Relaxed structures: P213 CoSi(111) on Pnma NiSi(011)

2 cells of CoSi(111) on 2 of NiSi(011), with [10-1] along [01-1]; the film is strained by +4.8% and −4.7% in the plane and +0.2% along its normal. The learned potential PET-MAD placed the film on the substrate, for up to three pairs of terminations. DFT then relaxed up to 6 Å on each side of the interface, with the rest of the substrate held and the rest of the film rigid, and the same atoms of each slab alone.

The interface (40 Co, 40 Ni and 80 Si atoms), relaxed in r2SCAN+rVV10:
160
Lattice="0 6.486 0 -10.218 0 0 0 0 40.32" pbc="T T F"
Si -9.343 1.439 7.125
Si -4.234 1.439 7.125
Si -8.537 4.678 7.116
Si -3.428 4.678 7.116
Ni -7.664 0.145 7.848
Ni -2.555 0.145 7.848
Ni -5.11 3.39 7.847
Ni -0.001 3.39 7.847
Ni -7.732 2.756 8.094
Ni -2.623 2.756 8.094
Ni -10.148 5.998 8.087
Ni -5.039 5.998 8.087
Si -6.041 1.446 8.77
Si -0.932 1.446 8.77
Si -6.731 4.692 8.767
Si -1.622 4.692 8.767
Si -9.281 2.918 9.832
Si -4.172 2.918 9.832
Si -8.6 6.159 9.831
Si -3.491 6.159 9.831
Ni -7.611 1.607 10.565
Ni -2.502 1.607 10.565
Ni -5.161 4.851 10.566
Ni -0.052 4.851 10.566
Ni -10.191 1.036 10.892
Ni -5.082 1.036 10.892
Ni -7.689 4.28 10.896
Ni -2.58 4.28 10.896
Si -6.03 2.966 11.677
Si -0.921 2.966 11.677
Si -6.741 6.21 11.675
Si -1.632 6.21 11.675
Si -8.578 1.331 12.618
Si -3.469 1.331 12.618
Si -9.304 4.574 12.618
Si -4.195 4.574 12.618
Ni -5.15 0.033 13.394
Ni -0.041 0.033 13.394
Ni -7.622 3.276 13.394
Ni -2.513 3.276 13.394
Ni -10.177 2.69 13.745
Ni -5.068 2.69 13.745
Ni -7.705 5.933 13.745
Ni -2.595 5.933 13.745
Si -6.749 1.392 14.521
Si -1.64 1.392 14.521
Si -6.023 4.635 14.521
Si -0.914 4.635 14.521
Si -8.572 2.997 15.487
Si -3.482 3.015 15.485
Si -9.314 6.251 15.485
Si -4.185 6.271 15.481
Ni -7.628 4.946 16.23
Ni -2.522 4.966 16.237
Ni -5.151 1.709 16.256
Ni -0.033 1.685 16.273
Ni -7.709 1.122 16.582
Ni -2.598 1.121 16.629
Ni -10.178 4.369 16.555
Ni -5.067 4.374 16.593
Si -1.65 3.088 17.282
Si -6.016 6.318 17.322
Si -6.71 3.05 17.406
Si -0.957 6.271 17.482
Si -8.646 4.651 18.291
Si -9.301 1.353 18.371
Si -4.25 1.383 18.444
Si -3.456 4.641 18.395
Ni -7.591 0.103 19.014
Ni -0.057 3.326 18.952
Ni -2.566 0.091 19.212
Ni -2.628 2.758 19.217
Ni -5.179 3.302 19.207
Ni -5.068 5.927 19.306
Ni -7.714 2.66 19.387
Ni -10.148 5.934 19.543
Si -6.854 4.691 19.875
Si -0.942 1.547 20.005
Si -6.082 1.269 20.438
Si -1.359 4.383 20.512
Co -9.252 3.524 21.427
Co -1.541 0.092 21.534
Co -4.094 0.341 21.471
Co -6.608 3.352 21.548
Co -7.761 5.959 21.499
Co -2.57 2.68 21.601
Si -8.16 1.655 22.047
Si -9.816 5.799 22.15
Si -4.653 2.6 22.163
Si -3.101 4.88 22.19
Si -5.62 5.333 22.162
Si -0.514 2.053 22.349
Co -6.149 0.998 22.877
Co -1.04 4.249 22.95
Si -7.901 4.312 23.148
Si -2.779 1.05 23.197
Co -8.357 0.152 23.913
Co -0.681 0.361 23.997
Co -9.41 2.698 24.004
Co -3.24 3.368 23.98
Co -5.793 3.612 23.976
Co -4.328 5.928 23.983
Si -4.795 1.652 24.719
Si -7.331 2.061 24.707
Si -9.895 4.901 24.734
Si -2.232 5.302 24.739
Si -6.408 5.9 24.726
Si -1.283 2.654 24.778
Co -7.854 4.271 25.449
Co -2.748 1.016 25.467
Si -9.563 1.073 25.679
Si -4.475 4.322 25.681
Co -4.959 0.11 26.479
Co -7.514 0.378 26.503
Co -6.021 2.678 26.486
Co -10.063 3.353 26.491
Co -2.411 3.629 26.523
Co -0.905 5.925 26.498
Si -1.393 1.651 27.252
Si -3.938 2.05 27.272
Si -8.092 2.659 27.287
Si -6.502 4.895 27.252
Si -9.047 5.293 27.272
Si -2.983 5.902 27.287
Co -9.569 1.022 27.974
Co -4.46 4.265 27.974
Si -6.173 1.08 28.212
Si -1.064 4.323 28.212
Co -1.551 0.12 28.99
Co -4.111 0.376 29.033
Co -2.623 2.682 29.015
Co -6.66 3.363 28.99
Co -9.22 3.619 29.033
Co -7.731 5.925 29.015
Si -8.208 1.657 29.783
Si -0.542 2.059 29.778
Si -4.683 2.65 29.806
Si -3.099 4.901 29.783
Si -5.652 5.302 29.778
Si -9.792 5.893 29.806
Co -6.167 1.024 30.483
Co -1.058 4.267 30.483
Si -2.764 1.067 30.706
Si -7.872 4.31 30.706
Co -0.665 0.347 31.533
Co -9.483 2.653 31.532
Co -5.774 3.59 31.533
Co -4.374 5.896 31.532
Co -8.363 0.213 31.591
Co -3.254 3.456 31.591
Si -4.791 1.658 32.34
Si -9.9 4.901 32.34
Si -7.352 2.133 32.37
Si -1.312 2.639 32.374
Si -2.243 5.376 32.37
Si -6.421 5.882 32.374
Co -2.762 1.042 32.838
Co -7.871 4.285 32.838
Si -9.658 1.113 33.305
Si -4.549 4.356 33.305

The strained slab of P213 CoSi(111) alone (40 Co and 40 Si atoms), relaxed in r2SCAN+rVV10:
80
Lattice="0 6.486 0 -10.218 0 0 0 0 25.6" pbc="T T F"
Co -2.649 2.588 6.933
Co -7.758 5.831 6.933
Co -1.623 0.214 6.952
Co -4.048 0.372 6.953
Co -6.732 3.457 6.952
Co -9.157 3.615 6.953
Si -8.162 1.606 7.311
Si -3.053 4.849 7.311
Si -0.502 2.087 7.42
Si -4.76 2.624 7.406
Si -5.611 5.33 7.42
Si -9.869 5.867 7.406
Co -6.183 1.039 8.232
Co -1.074 4.282 8.232
Si -2.787 1.102 8.571
Si -7.896 4.345 8.571
Co -8.392 0.184 9.263
Co -0.695 0.344 9.338
Co -9.489 2.679 9.306
Co -3.283 3.427 9.263
Co -5.804 3.587 9.338
Co -4.38 5.922 9.306
Si -4.819 1.65 10.044
Si -7.373 2.073 10.038
Si -9.928 4.893 10.044
Si -2.264 5.316 10.038
Si -1.33 2.677 10.057
Si -6.439 5.92 10.057
Co -2.775 1.027 10.807
Co -7.884 4.27 10.807
Si -9.599 1.09 11.006
Si -4.49 4.333 11.006
Co -4.983 0.12 11.81
Co -7.542 0.386 11.841
Co -6.047 2.687 11.823
Co -10.092 3.363 11.81
Co -2.433 3.629 11.841
Co -0.938 5.93 11.823
Si -1.419 1.66 12.583
Si -3.965 2.059 12.603
Si -8.119 2.667 12.617
Si -6.529 4.903 12.583
Si -9.074 5.302 12.603
Si -3.01 5.91 12.617
Co -9.596 1.03 13.304
Co -4.487 4.273 13.304
Si -6.2 1.088 13.542
Si -1.091 4.332 13.542
Co -1.578 0.129 14.321
Co -2.649 2.69 14.346
Co -6.686 3.372 14.321
Co -7.758 5.933 14.346
Co -4.138 0.384 14.363
Co -9.247 3.627 14.363
Si -8.235 1.666 15.113
Si -0.569 2.068 15.108
Si -4.71 2.658 15.137
Si -3.126 4.909 15.113
Si -5.678 5.311 15.108
Si -9.819 5.901 15.137
Co -6.194 1.032 15.814
Co -1.085 4.275 15.814
Si -2.79 1.075 16.036
Si -7.899 4.318 16.036
Co -8.39 0.222 16.921
Co -0.692 0.355 16.863
Co -9.509 2.662 16.862
Co -3.281 3.465 16.921
Co -5.801 3.598 16.863
Co -4.4 5.905 16.862
Si -4.818 1.666 17.67
Si -7.379 2.141 17.7
Si -1.338 2.647 17.704
Si -9.927 4.909 17.67
Si -2.27 5.384 17.7
Si -6.447 5.89 17.704
Co -2.789 1.05 18.168
Co -7.898 4.293 18.168
Si -9.685 1.121 18.636
Si -4.576 4.364 18.636

The interface (40 Co, 40 Ni and 80 Si atoms), relaxed in r2SCAN+rVV10:
160
Lattice="0 6.486 0 -10.218 0 0 0 0 40.32" pbc="T T F"
Si -9.343 1.439 7.175
Si -4.234 1.439 7.175
Si -8.537 4.678 7.167
Si -3.428 4.678 7.167
Ni -7.664 0.145 7.898
Ni -2.555 0.145 7.898
Ni -5.11 3.39 7.897
Ni -0.001 3.39 7.897
Ni -7.732 2.756 8.144
Ni -2.623 2.756 8.144
Ni -10.148 5.998 8.138
Ni -5.039 5.998 8.138
Si -6.041 1.446 8.82
Si -0.932 1.446 8.82
Si -6.731 4.692 8.817
Si -1.622 4.692 8.817
Si -9.281 2.918 9.882
Si -4.172 2.918 9.882
Si -8.6 6.159 9.882
Si -3.491 6.159 9.882
Ni -7.611 1.607 10.616
Ni -2.502 1.607 10.616
Ni -5.161 4.851 10.616
Ni -0.052 4.851 10.616
Ni -10.191 1.036 10.943
Ni -5.082 1.036 10.943
Ni -7.689 4.28 10.946
Ni -2.58 4.28 10.946
Si -6.03 2.966 11.727
Si -0.921 2.966 11.727
Si -6.741 6.21 11.725
Si -1.632 6.21 11.725
Si -8.578 1.331 12.668
Si -3.469 1.331 12.668
Si -9.304 4.574 12.668
Si -4.195 4.574 12.668
Ni -5.15 0.033 13.445
Ni -0.041 0.033 13.445
Ni -7.622 3.276 13.445
Ni -2.513 3.276 13.445
Ni -10.177 2.69 13.795
Ni -5.068 2.69 13.795
Ni -7.705 5.933 13.795
Ni -2.595 5.933 13.795
Si -6.749 1.392 14.571
Si -1.64 1.392 14.571
Si -6.023 4.635 14.571
Si -0.914 4.635 14.571
Si -8.607 3.031 15.538
Si -3.445 3.033 15.538
Si -9.328 6.273 15.539
Si -4.18 6.267 15.545
Ni -7.626 4.973 16.245
Ni -5.137 1.742 16.279
Ni -0.063 1.722 16.322
Ni -2.519 4.944 16.359
Ni -7.718 1.156 16.607
Ni -5.048 4.396 16.631
Ni -2.598 1.15 16.662
Ni -10.216 4.386 16.678
Si -6.729 3.092 17.397
Si -6.041 6.343 17.392
Si -1.669 3.063 17.549
Si -0.96 6.326 17.467
Si -8.527 4.702 18.323
Si -9.282 1.433 18.394
Si -4.164 1.534 18.381
Si -3.452 4.724 18.519
Ni -7.575 0.172 19.12
Ni -5.156 3.448 19.105
Ni -2.534 0.196 19.298
Ni -0.073 3.337 19.26
Ni -7.746 2.859 19.397
Ni -10.081 5.884 19.402
Ni -5.107 6.174 19.43
Ni -2.598 2.781 19.733
Si -0.727 1.285 20.211
Si -6.682 4.774 20.163
Si -6.137 1.666 20.299
Si -1.672 4.769 20.373
Si -3.95 0.866 21.045
Si -9.183 4.258 21.029
Co -4.579 3.084 21.692
Co -9.695 0.039 21.865
Co -2.002 0.088 21.887
Co -0.587 2.679 21.872
Co -7.143 3.377 21.889
Co -5.669 5.825 21.898
Si -8.709 1.919 22.576
Si -2.641 2.454 22.561
Si -3.618 5.111 22.588
Si -7.748 5.75 22.588
Si -6.053 1.501 22.71
Si -0.927 4.798 22.738
Co -4.035 0.828 23.384
Co -9.152 4.093 23.375
Si -5.791 4.138 23.533
Si -0.703 0.935 23.575
Co -3.73 3.445 24.326
Co -8.845 0.2 24.389
Co -7.336 2.496 24.374
Co -1.172 3.169 24.359
Co -2.233 5.728 24.388
Co -6.272 6.41 24.371
Si -7.809 4.726 25.143
Si -2.711 1.483 25.152
Si -5.255 1.872 25.169
Si -9.414 2.471 25.169
Si -0.148 5.114 25.181
Si -4.306 5.712 25.171
Co -5.763 4.08 25.837
Co -0.666 0.84 25.858
Si -7.498 0.889 26.084
Si -2.396 4.12 26.081
Co -5.433 0.193 26.935
Co -3.94 2.489 26.91
Co -7.978 3.188 26.901
Co -0.324 3.436 26.935
Co -9.049 5.732 26.91
Co -2.869 6.431 26.901
Si -9.527 1.471 27.665
Si -1.854 1.87 27.685
Si -6.008 2.478 27.7
Si -4.418 4.714 27.665
Si -6.963 5.113 27.685
Si -0.899 5.721 27.7
Co -7.485 0.841 28.367
Co -2.376 4.084 28.367
Si -4.09 0.901 28.625
Si -9.2 4.144 28.625
Co -2.025 0.195 29.436
Co -0.534 2.498 29.415
Co -4.576 3.187 29.396
Co -7.134 3.438 29.436
Co -5.643 5.741 29.415
Co -9.685 6.43 29.396
Si -6.138 1.471 30.213
Si -8.675 1.875 30.211
Si -2.599 2.479 30.22
Si -1.029 4.714 30.213
Si -3.566 5.118 30.211
Si -7.708 5.722 30.22
Co -4.081 0.854 30.88
Co -9.19 4.097 30.88
Si -0.687 0.893 31.119
Si -5.796 4.136 31.119
Co -8.82 0.167 31.924
Co -7.398 2.51 31.916
Co -1.152 3.223 31.942
Co -3.711 3.41 31.924
Co -2.289 5.753 31.916
Co -6.261 6.466 31.942
Si -2.698 1.521 32.727
Si -5.331 1.937 32.737
Si -7.807 4.764 32.727
Si -0.222 5.18 32.737
Si -9.418 2.389 32.771
Si -4.309 5.632 32.771
Co -0.699 0.851 33.251
Co -5.808 4.094 33.251

The strained slab of P213 CoSi(111) alone (40 Co and 40 Si atoms), relaxed in r2SCAN+rVV10:
80
Lattice="0 6.486 0 -10.218 0 0 0 0 25.6" pbc="T T F"
Si -4.094 0.921 6.693
Si -9.203 4.164 6.693
Co -0.504 2.497 7.544
Co -4.645 3.192 7.535
Co -5.613 5.74 7.544
Co -9.754 6.435 7.535
Co -2.018 0.218 7.598
Co -7.127 3.462 7.598
Si -6.105 1.448 8.042
Si -0.996 4.691 8.042
Si -8.634 1.87 8.111
Si -2.639 2.463 8.101
Si -3.525 5.113 8.111
Si -7.748 5.706 8.101
Co -4.085 0.806 9.005
Co -9.194 4.049 9.005
Si -0.674 0.939 9.211
Si -5.783 4.182 9.211
Co -1.171 3.232 9.939
Co -6.28 6.475 9.939
Co -8.816 0.193 9.988
Co -7.36 2.51 9.98
Co -3.708 3.436 9.988
Co -2.251 5.753 9.98
Si -2.71 1.49 10.736
Si -5.267 1.896 10.739
Si -7.819 4.733 10.736
Si -0.158 5.139 10.739
Si -9.426 2.48 10.762
Si -4.317 5.723 10.762
Co -0.665 0.85 11.464
Co -5.774 4.093 11.464
Si -7.497 0.901 11.679
Si -2.388 4.144 11.679
Co -5.436 0.199 12.533
Co -3.942 2.495 12.508
Co -7.981 3.194 12.499
Co -0.327 3.442 12.533
Co -9.051 5.738 12.508
Co -2.872 6.437 12.499
Si -9.529 1.477 13.263
Si -1.857 1.876 13.283
Si -6.011 2.485 13.298
Si -4.42 4.72 13.263
Si -6.966 5.119 13.283
Si -0.902 5.728 13.298
Co -7.488 0.847 13.965
Co -2.379 4.09 13.965
Si -4.093 0.908 14.223
Si -9.202 4.151 14.223
Co -2.028 0.201 15.034
Co -0.536 2.504 15.013
Co -4.579 3.193 14.994
Co -7.137 3.444 15.034
Co -5.645 5.747 15.013
Co -9.688 6.436 14.994
Si -6.14 1.477 15.811
Si -8.678 1.881 15.809
Si -2.602 2.485 15.818
Si -1.031 4.721 15.811
Si -3.569 5.124 15.809
Si -7.711 5.728 15.818
Co -4.084 0.86 16.478
Co -9.193 4.103 16.478
Si -0.689 0.899 16.717
Si -5.798 4.142 16.717
Co -8.823 0.173 17.521
Co -7.4 2.517 17.514
Co -1.154 3.229 17.54
Co -3.714 3.416 17.521
Co -2.291 5.76 17.514
Co -6.263 6.472 17.54
Si -2.701 1.528 18.325
Si -5.334 1.943 18.335
Si -7.81 4.771 18.325
Si -0.225 5.186 18.335
Si -9.421 2.395 18.369
Si -4.311 5.638 18.369
Co -0.702 0.857 18.849
Co -5.811 4.1 18.849
